Relaxed structures from a DFT study of RuCl2(CO) adsorbed on Ru(0001) precovered with 4.9 I per nm²

They can include metastable forms and reference structures, such as a clean host or a free molecule. Learned potentials proposed many of the starting structures, and made any amorphous part.

A slab (CCl2I5ORu65), relaxed in rev-vdW-DF2 with the first 32 atoms held:
74
Lattice="10.8425 0 0 -5.4212 9.3898 0 0 0 25" pbc="T T F"
Ru 0 1.565 6
Ru 2.711 1.565 6
Ru 5.421 1.565 6
Ru 8.132 1.565 6
Ru -1.355 3.912 6
Ru 1.355 3.912 6
Ru 4.066 3.912 6
Ru 6.777 3.912 6
Ru -2.711 6.26 6
Ru 0 6.26 6
Ru 2.711 6.26 6
Ru 5.421 6.26 6
Ru -4.066 8.607 6
Ru -1.355 8.607 6
Ru 1.355 8.607 6
Ru 4.066 8.607 6
Ru 1.355 0.783 8.138
Ru 4.066 0.783 8.138
Ru 6.777 0.783 8.138
Ru 9.487 0.783 8.138
Ru 0 3.13 8.138
Ru 2.711 3.13 8.138
Ru 5.421 3.13 8.138
Ru 8.132 3.13 8.138
Ru -1.355 5.477 8.138
Ru 1.355 5.477 8.138
Ru 4.066 5.477 8.138
Ru 6.777 5.477 8.138
Ru -2.711 7.825 8.138
Ru 0 7.825 8.138
Ru 2.711 7.825 8.138
Ru 5.421 7.825 8.138
Ru -1.342 8.605 10.248
Ru 0.008 1.561 10.265
Ru 2.716 1.554 10.273
Ru 5.419 1.575 10.279
Ru 8.136 1.569 10.28
Ru -1.352 3.915 10.281
Ru 1.359 3.91 10.26
Ru 4.07 3.904 10.267
Ru 6.781 3.903 10.268
Ru -2.71 6.254 10.273
Ru -0.006 6.258 10.266
Ru 2.714 6.265 10.267
Ru 5.433 6.259 10.277
Ru -4.065 8.606 10.28
Ru 1.362 8.608 10.263
Ru 4.073 8.598 10.265
Ru 1.366 0.786 12.34
Ru 4.061 0.78 12.323
Ru 6.767 0.781 12.327
Ru 9.502 0.787 12.308
Ru 0.008 3.114 12.316
Ru 2.711 3.13 12.327
Ru 5.426 3.13 12.338
Ru 1.357 5.47 12.302
Ru 4.05 5.469 12.306
Ru 6.783 5.492 12.338
Ru -2.72 7.808 12.315
Ru 0.02 7.835 12.316
Ru 2.698 7.845 12.321
Ru 8.12 3.134 12.363
Ru -1.338 5.495 12.354
Ru 5.4 7.814 12.36
I 2.732 0.003 14.636
I -0.879 2.062 14.638
I 2.615 4.658 14.572
I 1.396 8.656 14.59
I 6.572 4.086 14.684
Cl -1.238 5.833 14.732
Cl 5.176 7.627 14.743
Ru -3.451 6.745 14.872
C -3.418 6.738 16.733
O -3.391 6.73 17.894

A slab (CCl2I5ORu65), relaxed in rev-vdW-DF2 with the first 32 atoms held:
74
Lattice="10.8425 0 0 -5.4212 9.3898 0 0 0 25" pbc="T T F"
Ru 0 1.565 6
Ru 2.711 1.565 6
Ru 5.421 1.565 6
Ru 8.132 1.565 6
Ru -1.355 3.912 6
Ru 1.355 3.912 6
Ru 4.066 3.912 6
Ru 6.777 3.912 6
Ru -2.711 6.26 6
Ru 0 6.26 6
Ru 2.711 6.26 6
Ru 5.421 6.26 6
Ru -4.066 8.607 6
Ru -1.355 8.607 6
Ru 1.355 8.607 6
Ru 4.066 8.607 6
Ru 1.355 0.783 8.138
Ru 4.066 0.783 8.138
Ru 6.777 0.783 8.138
Ru 9.487 0.783 8.138
Ru 0 3.13 8.138
Ru 2.711 3.13 8.138
Ru 5.421 3.13 8.138
Ru 8.132 3.13 8.138
Ru -1.355 5.477 8.138
Ru 1.355 5.477 8.138
Ru 4.066 5.477 8.138
Ru 6.777 5.477 8.138
Ru -2.711 7.825 8.138
Ru 0 7.825 8.138
Ru 2.711 7.825 8.138
Ru 5.421 7.825 8.138
Ru -4.052 8.605 10.248
Ru 0.005 1.554 10.274
Ru 2.709 1.575 10.278
Ru 5.425 1.569 10.28
Ru 8.139 1.561 10.265
Ru -1.352 3.909 10.259
Ru 1.36 3.904 10.267
Ru 4.07 3.903 10.268
Ru 6.779 3.915 10.28
Ru -2.718 6.258 10.266
Ru 0.004 6.265 10.267
Ru 2.721 6.258 10.277
Ru 5.421 6.255 10.272
Ru -1.349 8.608 10.263
Ru 1.363 8.598 10.265
Ru 4.066 8.607 10.28
Ru 1.351 0.78 12.324
Ru 4.056 0.782 12.327
Ru 6.791 0.787 12.308
Ru 9.497 0.786 12.341
Ru 0 3.13 12.327
Ru 2.715 3.131 12.338
Ru 8.139 3.115 12.316
Ru -1.355 5.47 12.301
Ru 1.338 5.469 12.307
Ru 4.071 5.492 12.338
Ru -2.69 7.835 12.317
Ru -0.013 7.845 12.32
Ru 5.412 7.809 12.315
Ru 5.41 3.135 12.361
Ru 6.793 5.495 12.353
Ru 2.69 7.813 12.36
I 0.027 0 14.636
I 7.263 2.058 14.639
I -0.097 4.658 14.572
I -1.315 8.657 14.59
I 3.866 4.081 14.684
Cl 6.9 5.832 14.73
Cl 2.472 7.627 14.743
Ru 4.687 6.743 14.871
C 4.727 6.732 16.733
O 4.769 6.718 17.893

A slab (CCl2I5ORu65), relaxed in rev-vdW-DF2 with the first 32 atoms held:
74
Lattice="10.8425 0 0 -5.4212 9.3898 0 0 0 25" pbc="T T F"
Ru 0 1.565 6
Ru 2.711 1.565 6
Ru 5.421 1.565 6
Ru 8.132 1.565 6
Ru -1.355 3.912 6
Ru 1.355 3.912 6
Ru 4.066 3.912 6
Ru 6.777 3.912 6
Ru -2.711 6.26 6
Ru 0 6.26 6
Ru 2.711 6.26 6
Ru 5.421 6.26 6
Ru -4.066 8.607 6
Ru -1.355 8.607 6
Ru 1.355 8.607 6
Ru 4.066 8.607 6
Ru 1.355 0.783 8.138
Ru 4.066 0.783 8.138
Ru 6.777 0.783 8.138
Ru 9.487 0.783 8.138
Ru 0 3.13 8.138
Ru 2.711 3.13 8.138
Ru 5.421 3.13 8.138
Ru 8.132 3.13 8.138
Ru -1.355 5.477 8.138
Ru 1.355 5.477 8.138
Ru 4.066 5.477 8.138
Ru 6.777 5.477 8.138
Ru -2.711 7.825 8.138
Ru 0 7.825 8.138
Ru 2.711 7.825 8.138
Ru 5.421 7.825 8.138
Ru 1.362 8.592 10.242
Ru 0.008 1.569 10.27
Ru 2.718 1.563 10.264
Ru 5.421 1.567 10.263
Ru 8.135 1.568 10.254
Ru -1.337 3.914 10.278
Ru 1.353 3.925 10.299
Ru 4.072 3.916 10.271
Ru 6.772 3.908 10.269
Ru 2.692 6.25 10.282
Ru -2.694 6.258 10.284
Ru -0.008 6.262 10.252
Ru 5.424 6.266 10.268
Ru -4.066 8.594 10.263
Ru -1.359 8.601 10.265
Ru 4.076 8.602 10.263
Ru 1.376 0.782 12.297
Ru 4.093 0.776 12.321
Ru 6.777 0.767 12.295
Ru 9.479 0.778 12.303
Ru 2.713 3.119 12.324
Ru 8.137 3.121 12.303
Ru 4.07 5.476 12.313
Ru 6.756 5.483 12.309
Ru 2.731 7.837 12.329
Ru 5.41 7.844 12.335
Ru 0.017 7.864 12.336
Ru 0.007 3.115 12.375
Ru 5.423 3.111 12.364
Ru -1.41 5.426 12.399
Ru 1.372 5.491 12.441
Ru -2.706 7.822 12.358
Ru -0.136 6.691 14.359
C 1.531 5.667 14.532
I 5.543 1.329 14.586
I 1.695 2.083 14.612
I 5.41 5.185 14.631
I 4.006 8.74 14.587
I -1.709 3.969 14.669
Cl -2.367 7.738 14.725
O 2.236 5.244 15.384
Cl 0.432 7.65 16.395
